Relaxed structures from a DFT study of an adlayer of CH3C on Si-terminated tetragonal MoSi2(112)

They can include metastable forms and reference structures, such as a clean host or a free molecule. Learned potentials proposed many of the starting structures, and made any amorphous part.

A slab (C18H27Mo24Si60), relaxed in rev-vdW-DF2 with the first 48 atoms held:
129
Lattice="12.8556 0 0 -3.222 9.6417 0 0 0 25" pbc="T T F"
Si 3.178 3.18 6
Si 9.606 3.18 6
Si -0.039 6.394 6
Si 6.389 6.394 6
Si 3.172 9.608 6
Si 9.6 9.608 6
Si 5.609 2.397 6.673
Si 12.036 2.397 6.673
Si 2.392 5.611 6.673
Si 8.82 5.611 6.673
Si -0.825 8.825 6.673
Si 5.603 8.825 6.673
Mo 1.581 1.583 7.321
Mo 8.009 1.583 7.321
Mo 4.793 4.797 7.321
Mo 11.22 4.797 7.321
Mo 1.576 8.011 7.321
Mo 8.004 8.011 7.321
Si 3.982 0.769 7.968
Si 10.41 0.769 7.968
Si 0.765 3.983 7.968
Si 7.193 3.983 7.968
Si 3.977 7.197 7.968
Si 10.404 7.197 7.968
Si 3.196 3.199 8.641
Si 9.624 3.199 8.641
Si -0.02 6.413 8.641
Si 6.407 6.413 8.641
Si 3.191 9.627 8.641
Si 9.619 9.627 8.641
Mo 5.597 2.385 9.289
Mo 12.024 2.385 9.289
Mo 2.38 5.599 9.289
Mo 8.808 5.599 9.289
Mo -0.836 8.813 9.289
Mo 5.591 8.813 9.289
Si 1.57 1.571 9.937
Si 7.997 1.571 9.937
Si 4.781 4.785 9.937
Si 11.209 4.785 9.937
Si 1.564 7.999 9.937
Si 7.992 7.999 9.937
Si 4 0.787 10.609
Si 10.428 0.787 10.609
Si 0.784 4.001 10.609
Si 7.212 4.001 10.609
Si 3.995 7.215 10.609
Si 10.423 7.215 10.609
Mo 3.177 3.189 11.168
Mo 6.416 6.418 11.216
Mo -0.007 6.4 11.303
Mo -3.218 9.633 11.275
Mo 6.411 0.004 11.38
Mo 9.62 3.207 11.403
Si -0.835 8.819 11.898
Si 5.534 2.405 11.974
Si 12.037 2.396 11.956
Si 2.386 5.537 11.997
Si 8.781 5.609 11.977
Si 5.603 8.788 11.974
Si 4.807 4.847 12.348
Si 8.036 8.049 12.443
Si 1.645 1.663 12.457
Si 1.664 8.038 12.637
Si 8.011 1.618 12.697
Si 11.223 4.809 12.726
Mo 10.469 0.719 13.15
Mo 4.037 7.141 13.149
Mo 3.92 0.798 13.219
Mo 7.088 4.058 13.168
Mo 10.421 7.201 13.179
Mo 0.77 3.977 13.267
Si -0.064 6.442 13.821
Si 9.418 9.529 13.845
Si 6.468 0.096 14.072
Si 9.422 3.259 14.081
Si 5.913 5.963 14.236
Si -0.713 8.783 14.354
Si -0.747 2.298 14.455
Si 5.213 2.905 14.48
Si 2.782 5.281 14.464
Si 8.519 6.122 14.528
Si 6.029 8.563 14.505
Si 2.456 2.442 14.674
C 10.409 2.073 15.049
C 1.045 5.618 15.032
C 4.256 8.525 15.032
C -2.385 8.675 15.037
C 5.286 1.15 15.051
C 8.398 4.392 15.1
C 3.666 3.766 15.328
C 6.981 7.056 15.316
C 0.784 2.424 15.439
C 4.796 0.756 16.437
H 2.74 7.779 16.419
C 3.803 8.065 16.407
H 9.121 1.126 16.536
C 10.12 1.591 16.46
H 7.664 2.867 16.485
C 7.901 3.942 16.461
H -0.537 5.415 16.549
C 0.515 5.737 16.453
C -2.672 8.474 16.511
H 1.352 9.322 16.517
H 3.853 1.276 16.688
H 6.975 4.472 16.738
H 4.363 7.172 16.724
H 10.857 0.829 16.77
C 4.012 4.131 16.787
H 4.818 4.89 16.807
H 0.554 6.796 16.772
H -2.418 7.448 16.831
H 9.131 8.653 16.766
C 0.596 2.691 16.925
C 7.063 7.146 16.858
H -2.061 9.162 17.122
H 5.53 1.012 17.224
H 10.163 2.405 17.203
H -0.297 3.286 17.172
H 1.106 5.175 17.186
H 7.059 8.192 17.208
H 3.954 8.838 17.184
H 8.639 4.146 17.258
H 3.161 4.575 17.328
H 6.211 6.651 17.349
H 7.973 6.676 17.259
H 0.465 1.71 17.416
H 1.47 3.163 17.395
H 4.372 3.274 17.378

A slab (C20H30Mo24Si60), relaxed in rev-vdW-DF2 with the first 48 atoms held:
134
Lattice="12.8556 0 0 -3.222 9.6417 0 0 0 25" pbc="T T F"
Si 3.178 3.18 6
Si 9.606 3.18 6
Si -0.039 6.394 6
Si 6.389 6.394 6
Si 3.172 9.608 6
Si 9.6 9.608 6
Si 5.609 2.397 6.673
Si 12.036 2.397 6.673
Si 2.392 5.611 6.673
Si 8.82 5.611 6.673
Si -0.825 8.825 6.673
Si 5.603 8.825 6.673
Mo 1.581 1.583 7.321
Mo 8.009 1.583 7.321
Mo 4.793 4.797 7.321
Mo 11.22 4.797 7.321
Mo 1.576 8.011 7.321
Mo 8.004 8.011 7.321
Si 3.982 0.769 7.968
Si 10.41 0.769 7.968
Si 0.765 3.983 7.968
Si 7.193 3.983 7.968
Si 3.977 7.197 7.968
Si 10.404 7.197 7.968
Si 3.196 3.199 8.641
Si 9.624 3.199 8.641
Si -0.02 6.413 8.641
Si 6.407 6.413 8.641
Si 3.191 9.627 8.641
Si 9.619 9.627 8.641
Mo 5.597 2.385 9.289
Mo 12.024 2.385 9.289
Mo 2.38 5.599 9.289
Mo 8.808 5.599 9.289
Mo -0.836 8.813 9.289
Mo 5.591 8.813 9.289
Si 1.57 1.571 9.937
Si 7.997 1.571 9.937
Si 4.781 4.785 9.937
Si 11.209 4.785 9.937
Si 1.564 7.999 9.937
Si 7.992 7.999 9.937
Si 4 0.787 10.609
Si 10.428 0.787 10.609
Si 0.784 4.001 10.609
Si 7.212 4.001 10.609
Si 3.995 7.215 10.609
Si 10.423 7.215 10.609
Mo 6.402 6.419 11.211
Mo 9.624 9.624 11.185
Mo 3.219 3.202 11.278
Mo -0.034 6.415 11.326
Mo 3.197 9.62 11.255
Mo 9.617 3.186 11.447
Si 2.383 5.601 11.938
Si -0.866 8.822 11.864
Si 5.549 8.865 11.877
Si 12.037 2.338 11.996
Si 5.643 2.378 11.95
Si 8.788 5.631 11.972
Si 4.855 4.855 12.447
Si 8.09 8.073 12.426
Si 1.627 1.611 12.457
Si -1.593 4.843 12.739
Si 1.497 7.979 12.734
Si 8.093 1.561 12.901
Mo 0.846 3.949 13.148
Mo 4.013 0.747 13.156
Mo 7.128 4.089 13.169
Mo 3.957 7.212 13.19
Mo 10.385 7.251 13.166
Mo 10.517 0.652 13.277
Si 3.048 3.134 13.824
Si 3.099 9.451 13.786
Si -0.245 6.759 14.086
Si 9.825 3.341 14.161
Si 6.137 8.212 14.173
Si -1.247 9.315 14.318
Si 5.848 2.438 14.445
Si -0.229 2.116 14.505
Si 2.402 5.555 14.457
Si 8.451 6.069 14.616
C 7.168 1.151 14.748
Si 5.553 5.618 14.666
C 0.437 8.594 14.694
Si 9.035 8.987 14.691
C 4.139 2.303 15.013
C 8.494 4.265 15.045
C 0.665 5.439 14.993
C 10.89 2.179 15.117
C 6.829 6.858 15.306
C 9.63 7.327 15.306
C 0.669 0.598 15.36
C 3.908 5.866 15.432
H 2.233 8.304 15.893
C 1.164 8.546 16.022
H 5.062 9.379 15.954
C 7.765 0.713 16.06
H -0.707 4.456 16.369
C 0.301 4.905 16.369
H 8.505 1.395 16.471
C 3.822 2.31 16.499
C 7.997 4.049 16.476
H 1.109 9.509 16.545
C 10.71 1.972 16.626
H 10.736 6.02 16.615
C 10.415 7.073 16.571
H 2.861 1.85 16.742
H 7.707 3.014 16.691
H 1.007 4.117 16.687
H 7.084 4.643 16.658
H -1.528 7.688 16.65
H 0.749 7.775 16.694
H 6.968 0.578 16.814
C 3.722 6.414 16.85
C 6.939 7.318 16.774
C 0.825 0.701 16.896
H 10.619 0.907 16.9
H 3.786 3.356 16.858
H 3.954 7.486 16.944
H 7.63 8.174 16.863
H 9.834 2.489 17.035
H 4.598 1.802 17.097
H 0.929 1.744 17.236
H 11.568 2.374 17.187
H 8.735 4.357 17.239
H 0.309 5.685 17.154
H 2.69 6.281 17.206
H 5.971 7.644 17.177
H 1.702 0.152 17.268
H -0.05 0.285 17.421
H 7.322 6.529 17.441
H 9.813 7.276 17.476
H 4.377 5.874 17.554

A slab (C20H30Mo24Si60), relaxed in rev-vdW-DF2 with the first 48 atoms held:
134
Lattice="12.8556 0 0 -3.222 9.6417 0 0 0 25" pbc="T T F"
Si 3.178 3.18 6
Si 9.606 3.18 6
Si -0.039 6.394 6
Si 6.389 6.394 6
Si 3.172 9.608 6
Si 9.6 9.608 6
Si 5.609 2.397 6.673
Si 12.036 2.397 6.673
Si 2.392 5.611 6.673
Si 8.82 5.611 6.673
Si -0.825 8.825 6.673
Si 5.603 8.825 6.673
Mo 1.581 1.583 7.321
Mo 8.009 1.583 7.321
Mo 4.793 4.797 7.321
Mo 11.22 4.797 7.321
Mo 1.576 8.011 7.321
Mo 8.004 8.011 7.321
Si 3.982 0.769 7.968
Si 10.41 0.769 7.968
Si 0.765 3.983 7.968
Si 7.193 3.983 7.968
Si 3.977 7.197 7.968
Si 10.404 7.197 7.968
Si 3.196 3.199 8.641
Si 9.624 3.199 8.641
Si -0.02 6.413 8.641
Si 6.407 6.413 8.641
Si 3.191 9.627 8.641
Si 9.619 9.627 8.641
Mo 5.597 2.385 9.289
Mo 12.024 2.385 9.289
Mo 2.38 5.599 9.289
Mo 8.808 5.599 9.289
Mo -0.836 8.813 9.289
Mo 5.591 8.813 9.289
Si 1.57 1.571 9.937
Si 7.997 1.571 9.937
Si 4.781 4.785 9.937
Si 11.209 4.785 9.937
Si 1.564 7.999 9.937
Si 7.992 7.999 9.937
Si 4 0.787 10.609
Si 10.428 0.787 10.609
Si 0.784 4.001 10.609
Si 7.212 4.001 10.609
Si 3.995 7.215 10.609
Si 10.423 7.215 10.609
Mo 3.176 3.225 11.201
Mo 6.419 6.411 11.214
Mo -0.039 6.387 11.295
Mo -3.204 9.627 11.265
Mo 9.625 3.177 11.378
Mo 3.193 9.632 11.447
Si 12.047 2.378 11.944
Si 8.784 5.602 11.943
Si 2.336 5.669 11.869
Si 5.564 2.421 11.965
Si -0.783 8.815 11.966
Si 5.62 8.777 11.971
Si 1.64 1.659 12.434
Si 4.842 4.835 12.358
Si 8.084 8.027 12.43
Si 11.139 4.732 12.638
Si 8.045 1.599 12.696
Si 1.692 8.083 12.949
Mo 10.53 0.669 13.143
Mo 3.896 0.917 13.146
Mo 7.113 4.061 13.159
Mo 4.075 7.138 13.205
Mo 10.434 7.144 13.176
Mo 0.735 3.993 13.252
Si 0.021 6.342 13.761
Si 9.527 9.478 13.812
Si 9.452 3.184 14.073
Si 6.593 0.122 14.176
Si 2.972 5.049 14.18
Si 5.935 5.931 14.288
Si 5.274 2.825 14.437
C -1.318 5.27 14.409
Si -0.647 2.16 14.475
Si 8.495 6.067 14.487
Si 6.17 8.515 14.486
Si -0.531 8.916 14.497
Si 2.511 2.446 14.654
C 0.802 7.635 14.771
C 10.488 2.039 15.041
C -2.247 8.633 15.019
C 5.296 1.083 15.057
C 8.438 4.337 15.067
C 4.468 8.667 15.133
C 3.783 3.707 15.287
C 7.042 7.009 15.346
C 0.854 2.607 15.418
C -1.553 5.098 15.892
H 1.935 6.233 15.996
C 1.375 7.187 16.093
H 11.025 4.072 16.164
H 10.497 5.759 16.24
C 10.18 1.538 16.445
H 7.708 2.804 16.443
C 7.928 3.884 16.425
C 4.793 0.899 16.486
H 9.17 1.103 16.509
H -0.649 5.362 16.458
H 2.068 7.897 16.539
C -2.63 8.559 16.485
H 4.819 5.081 16.624
H 9.167 8.321 16.632
C 4.281 8.462 16.638
H 10.896 0.751 16.745
H 3.914 1.542 16.675
C 4.071 4.264 16.687
H 6.99 4.396 16.695
H 1.239 9.522 16.72
H 0.562 7.015 16.821
C 0.768 3.122 16.856
C 7.155 7.058 16.887
H 4.169 7.4 16.907
H 1.09 4.17 16.961
H -2.038 7.803 17.029
H 3.418 9.001 17.046
H -2.442 9.532 16.977
H 5.553 1.182 17.238
H 10.236 2.334 17.21
H 8.656 4.09 17.233
H 3.182 4.695 17.174
H 5.152 8.839 17.196
H -0.245 3.053 17.275
H 8.023 6.492 17.258
H 7.26 8.087 17.264
H 4.489 3.506 17.367
H 6.265 6.632 17.377
H 1.425 2.517 17.505

A slab (C20H30Mo24Si60), relaxed in rev-vdW-DF2 with the first 48 atoms held:
134
Lattice="12.8556 0 0 -3.222 9.6417 0 0 0 25" pbc="T T F"
Si 3.178 3.18 6
Si 9.606 3.18 6
Si -0.039 6.394 6
Si 6.389 6.394 6
Si 3.172 9.608 6
Si 9.6 9.608 6
Si 5.609 2.397 6.673
Si 12.036 2.397 6.673
Si 2.392 5.611 6.673
Si 8.82 5.611 6.673
Si -0.825 8.825 6.673
Si 5.603 8.825 6.673
Mo 1.581 1.583 7.321
Mo 8.009 1.583 7.321
Mo 4.793 4.797 7.321
Mo 11.22 4.797 7.321
Mo 1.576 8.011 7.321
Mo 8.004 8.011 7.321
Si 3.982 0.769 7.968
Si 10.41 0.769 7.968
Si 0.765 3.983 7.968
Si 7.193 3.983 7.968
Si 3.977 7.197 7.968
Si 10.404 7.197 7.968
Si 3.196 3.199 8.641
Si 9.624 3.199 8.641
Si -0.02 6.413 8.641
Si 6.407 6.413 8.641
Si 3.191 9.627 8.641
Si 9.619 9.627 8.641
Mo 5.597 2.385 9.289
Mo 12.024 2.385 9.289
Mo 2.38 5.599 9.289
Mo 8.808 5.599 9.289
Mo -0.836 8.813 9.289
Mo 5.591 8.813 9.289
Si 1.57 1.571 9.937
Si 7.997 1.571 9.937
Si 4.781 4.785 9.937
Si 11.209 4.785 9.937
Si 1.564 7.999 9.937
Si 7.992 7.999 9.937
Si 4 0.787 10.609
Si 10.428 0.787 10.609
Si 0.784 4.001 10.609
Si 7.212 4.001 10.609
Si 3.995 7.215 10.609
Si 10.423 7.215 10.609
Mo 3.175 3.225 11.203
Mo 6.42 6.411 11.211
Mo -0.041 6.385 11.297
Mo -3.204 9.627 11.264
Mo 9.625 3.178 11.377
Mo 3.195 9.635 11.437
Si 12.047 2.378 11.944
Si 8.784 5.604 11.943
Si 2.333 5.676 11.867
Si 5.563 2.419 11.963
Si -0.778 8.811 11.976
Si 5.622 8.777 11.971
Si 1.639 1.657 12.437
Si 4.841 4.835 12.356
Si 8.085 8.028 12.431
Si 11.14 4.733 12.642
Si 8.044 1.601 12.687
Si 1.7 8.09 12.986
Mo 10.528 0.668 13.143
Mo 3.896 0.916 13.15
Mo 7.111 4.064 13.156
Mo 4.081 7.14 13.192
Mo 10.432 7.144 13.176
Mo 0.73 3.991 13.254
Si 0.025 6.348 13.768
Si 9.532 9.48 13.811
Si 9.447 3.18 14.069
Si 6.6 0.13 14.161
Si 2.971 5.046 14.165
Si 5.93 5.932 14.288
Si 5.271 2.836 14.434
C -1.317 5.277 14.416
Si -0.649 2.16 14.473
Si 8.487 6.068 14.486
Si 6.162 8.513 14.489
Si -0.514 8.916 14.528
Si 2.509 2.442 14.66
C 0.804 7.624 14.809
C 5.312 1.096 15.045
C 10.485 2.037 15.038
C -2.243 8.631 15.016
C 8.432 4.335 15.062
C 4.45 8.649 15.121
C 3.776 3.711 15.284
C 0.85 2.6 15.421
C 7.033 7.006 15.351
C -1.589 5.094 15.892
H 2.469 6.815 15.927
H 10.978 4.066 16.146
C 1.414 7.085 16.09
H 10.456 5.754 16.225
C 10.177 1.533 16.441
H 7.702 2.807 16.445
C 7.926 3.886 16.422
H 0.903 6.171 16.43
C 4.843 0.898 16.481
H 9.169 1.095 16.503
H -0.706 5.348 16.492
C -2.633 8.545 16.48
H 4.84 5.06 16.624
H 9.169 8.283 16.622
C 4.213 8.428 16.613
H 10.895 0.747 16.74
H 3.977 1.545 16.704
C 4.054 4.28 16.682
H 6.99 4.402 16.695
H 1.287 9.518 16.697
C 0.753 3.093 16.865
C 7.141 7.069 16.891
H 4.362 7.376 16.902
H 1.378 7.786 16.936
H 3.214 8.713 16.948
H 1.15 4.111 17.003
H -2.025 7.802 17.024
H -2.47 9.521 16.976
H 3.174 4.76 17.137
H 5.628 1.152 17.218
H 10.23 2.327 17.208
H 8.656 4.093 17.228
H 4.925 9.023 17.212
H -0.275 3.089 17.252
H 8.031 6.544 17.269
H 7.195 8.105 17.262
H 4.42 3.516 17.386
H 6.271 6.606 17.382
H 1.345 2.429 17.519

A slab (C22H33Mo24Si60), relaxed in rev-vdW-DF2 with the first 48 atoms held:
139
Lattice="12.8556 0 0 -3.222 9.6417 0 0 0 25" pbc="T T F"
Si 3.178 3.18 6
Si 9.606 3.18 6
Si -0.039 6.394 6
Si 6.389 6.394 6
Si 3.172 9.608 6
Si 9.6 9.608 6
Si 5.609 2.397 6.673
Si 12.036 2.397 6.673
Si 2.392 5.611 6.673
Si 8.82 5.611 6.673
Si -0.825 8.825 6.673
Si 5.603 8.825 6.673
Mo 1.581 1.583 7.321
Mo 8.009 1.583 7.321
Mo 4.793 4.797 7.321
Mo 11.22 4.797 7.321
Mo 1.576 8.011 7.321
Mo 8.004 8.011 7.321
Si 3.982 0.769 7.968
Si 10.41 0.769 7.968
Si 0.765 3.983 7.968
Si 7.193 3.983 7.968
Si 3.977 7.197 7.968
Si 10.404 7.197 7.968
Si 3.196 3.199 8.641
Si 9.624 3.199 8.641
Si -0.02 6.413 8.641
Si 6.407 6.413 8.641
Si 3.191 9.627 8.641
Si 9.619 9.627 8.641
Mo 5.597 2.385 9.289
Mo 12.024 2.385 9.289
Mo 2.38 5.599 9.289
Mo 8.808 5.599 9.289
Mo -0.836 8.813 9.289
Mo 5.591 8.813 9.289
Si 1.57 1.571 9.937
Si 7.997 1.571 9.937
Si 4.781 4.785 9.937
Si 11.209 4.785 9.937
Si 1.564 7.999 9.937
Si 7.992 7.999 9.937
Si 4 0.787 10.609
Si 10.428 0.787 10.609
Si 0.784 4.001 10.609
Si 7.212 4.001 10.609
Si 3.995 7.215 10.609
Si 10.423 7.215 10.609
Mo 6.397 6.421 11.224
Mo 3.181 9.634 11.176
Mo 3.196 3.202 11.288
Mo 9.652 3.198 11.312
Mo -0.014 6.409 11.302
Mo 9.621 9.613 11.338
Si 8.805 5.603 11.824
Si 12.04 2.359 11.858
Si 2.389 5.611 11.921
Si -0.837 8.834 11.93
Si 5.558 8.8 11.934
Si 5.619 2.348 11.956
Si 8.046 1.657 12.497
Si 1.6 8.138 12.472
Si 4.88 4.949 12.627
Si 7.957 8.034 12.61
Si 1.637 1.548 12.825
Si 11.188 4.774 12.793
Mo 7.21 3.996 13.097
Mo 0.847 3.954 13.196
Mo -2.348 7.173 13.201
Mo 3.878 7.391 13.169
Mo 10.406 0.707 13.258
Mo 4.006 0.794 13.259
Si 3.352 3.389 13.786
Si 0.018 6.435 13.829
Si 12.702 0.157 13.998
Si 9.353 3.476 14.041
Si 11.906 2.601 14.249
Si 8.526 5.961 14.175
Si 6.021 2.165 14.426
Si 4.989 9.433 14.397
C 0.727 1.954 14.538
Si 2.792 5.605 14.527
Si -0.705 8.774 14.469
C 10.218 5.273 14.557
Si 5.744 6.831 14.735
Si 2.438 8.989 14.669
C 10.321 2.262 15.032
C 4.319 2.482 15.048
C 1.023 5.52 15.036
C 6.985 5.471 14.986
C -2.433 8.621 15.042
C 6.407 8.583 15.172
C 6.835 0.699 15.375
C 4.076 6.487 15.516
C 0.799 8.919 15.505
C 1.255 1.884 15.949
H 2.151 1.258 15.985
C 10.773 5.191 15.963
H 11.383 4.288 16.092
H -1.454 6.044 16.218
H 1.515 2.875 16.332
C 7.025 4.91 16.41
C 10.203 2.07 16.54
C 4.127 2.783 16.536
H 7.82 4.156 16.534
C 0.893 5.341 16.548
C -2.632 8.223 16.5
C 7.091 8.613 16.522
H 0.512 1.449 16.641
H 6.07 4.422 16.647
H 9.473 7.433 16.635
H 7.84 9.4 16.634
H 3.805 3.833 16.664
H 9.967 5.139 16.715
H 7.608 7.66 16.701
C 7.125 1.027 16.847
H 9.542 1.244 16.798
C 3.698 7.164 16.824
H 7.603 2.012 16.948
H 0.213 4.536 16.85
H 2.641 7.46 16.909
H 11.177 1.861 17.014
H 9.801 2.967 17.035
H 1.869 5.105 17.007
H 0.535 6.264 17.035
H -1.702 7.846 16.953
H 4.309 8.054 17.03
C 0.635 9.259 16.976
H 3.397 2.163 17.065
H 5.072 2.685 17.087
H -2.949 9.077 17.12
H 2.882 0.047 17.245
H 7.181 5.686 17.184
H 7.784 0.293 17.332
H 4.634 0.279 17.368
H 6.37 8.73 17.354
H 6.212 1.065 17.455
H 0.716 8.315 17.547
H 3.901 6.456 17.651

A slab (C24H36Mo24Si60), relaxed in rev-vdW-DF2 with the first 48 atoms held:
144
Lattice="12.8556 0 0 -3.222 9.6417 0 0 0 25" pbc="T T F"
Si 3.178 3.18 6
Si 9.606 3.18 6
Si -0.039 6.394 6
Si 6.389 6.394 6
Si 3.172 9.608 6
Si 9.6 9.608 6
Si 5.609 2.397 6.673
Si 12.036 2.397 6.673
Si 2.392 5.611 6.673
Si 8.82 5.611 6.673
Si -0.825 8.825 6.673
Si 5.603 8.825 6.673
Mo 1.581 1.583 7.321
Mo 8.009 1.583 7.321
Mo 4.793 4.797 7.321
Mo 11.22 4.797 7.321
Mo 1.576 8.011 7.321
Mo 8.004 8.011 7.321
Si 3.982 0.769 7.968
Si 10.41 0.769 7.968
Si 0.765 3.983 7.968
Si 7.193 3.983 7.968
Si 3.977 7.197 7.968
Si 10.404 7.197 7.968
Si 3.196 3.199 8.641
Si 9.624 3.199 8.641
Si -0.02 6.413 8.641
Si 6.407 6.413 8.641
Si 3.191 9.627 8.641
Si 9.619 9.627 8.641
Mo 5.597 2.385 9.289
Mo 12.024 2.385 9.289
Mo 2.38 5.599 9.289
Mo 8.808 5.599 9.289
Mo -0.836 8.813 9.289
Mo 5.591 8.813 9.289
Si 1.57 1.571 9.937
Si 7.997 1.571 9.937
Si 4.781 4.785 9.937
Si 11.209 4.785 9.937
Si 1.564 7.999 9.937
Si 7.992 7.999 9.937
Si 4 0.787 10.609
Si 10.428 0.787 10.609
Si 0.784 4.001 10.609
Si 7.212 4.001 10.609
Si 3.995 7.215 10.609
Si 10.423 7.215 10.609
Mo 3.202 3.197 11.336
Mo 9.63 3.197 11.336
Mo -0.015 6.411 11.336
Mo 6.413 6.411 11.336
Mo 3.197 9.625 11.336
Mo 9.624 9.625 11.336
Si 5.613 2.379 11.811
Si 12.04 2.379 11.811
Si 2.396 5.593 11.811
Si 8.824 5.593 11.811
Si -0.821 8.807 11.811
Si 5.607 8.807 11.811
Si 1.603 1.596 12.713
Si 8.031 1.596 12.712
Si 4.814 4.81 12.712
Si 11.242 4.81 12.712
Si 1.597 8.024 12.712
Si 8.025 8.024 12.712
Mo 4.034 0.763 13.164
Mo 10.462 0.763 13.164
Mo 0.817 3.977 13.164
Mo 7.245 3.977 13.164
Mo -2.399 7.191 13.164
Mo 4.028 7.191 13.164
Si 6.291 0.247 13.963
Si 12.719 0.247 13.964
Si 3.075 3.461 13.963
Si 9.503 3.461 13.963
Si -0.142 6.675 13.963
Si 6.286 6.675 13.963
Si 5.519 2.623 14.202
Si 11.947 2.623 14.201
Si 2.303 5.837 14.202
Si 8.73 5.837 14.202
Si -0.914 9.051 14.202
Si 5.514 9.051 14.202
C 0.769 2.005 14.524
C 7.197 2.005 14.523
C 3.98 5.218 14.523
C 10.408 5.218 14.523
C 0.764 8.432 14.523
C 7.191 8.432 14.524
C 3.973 2.266 15.041
C 10.4 2.266 15.041
C 0.756 5.48 15.041
C 7.184 5.48 15.041
C -2.461 8.694 15.041
C 3.967 8.694 15.041
C 1.24 1.895 15.955
C 7.668 1.895 15.955
C 4.452 5.109 15.955
C 10.879 5.109 15.955
C 1.236 8.322 15.954
C 7.663 8.323 15.955
H 1.939 1.064 16.084
H 8.367 1.064 16.084
H -1.277 4.278 16.084
H 5.151 4.278 16.084
H 1.936 7.493 16.082
H 8.362 7.492 16.083
H 1.731 2.805 16.305
H 8.159 2.805 16.305
H -1.486 6.019 16.306
H 4.942 6.019 16.306
H 1.725 9.233 16.306
H 8.153 9.232 16.306
C 4.066 1.985 16.545
C 10.493 1.985 16.545
C 0.849 5.2 16.546
C 7.277 5.2 16.546
C -2.367 8.414 16.545
C 4.06 8.414 16.546
H 0.407 1.692 16.647
H 6.835 1.692 16.647
H 3.619 4.905 16.647
H 10.046 4.905 16.647
H 0.403 8.117 16.646
H 6.83 8.118 16.647
H 3.564 1.059 16.853
H 9.993 1.058 16.852
H 5.107 1.881 16.884
H 11.535 1.882 16.884
H 0.349 4.273 16.853
H 6.777 4.273 16.853
H 1.89 5.098 16.885
H 8.318 5.097 16.885
H 3.562 7.487 16.854
H 9.987 7.487 16.853
H -1.326 8.31 16.884
H 5.102 8.313 16.886
H 3.63 2.794 17.152
H 10.057 2.793 17.152
H 0.412 6.009 17.152
H 6.84 6.008 17.152
H -2.803 9.222 17.152
H 3.622 9.222 17.152
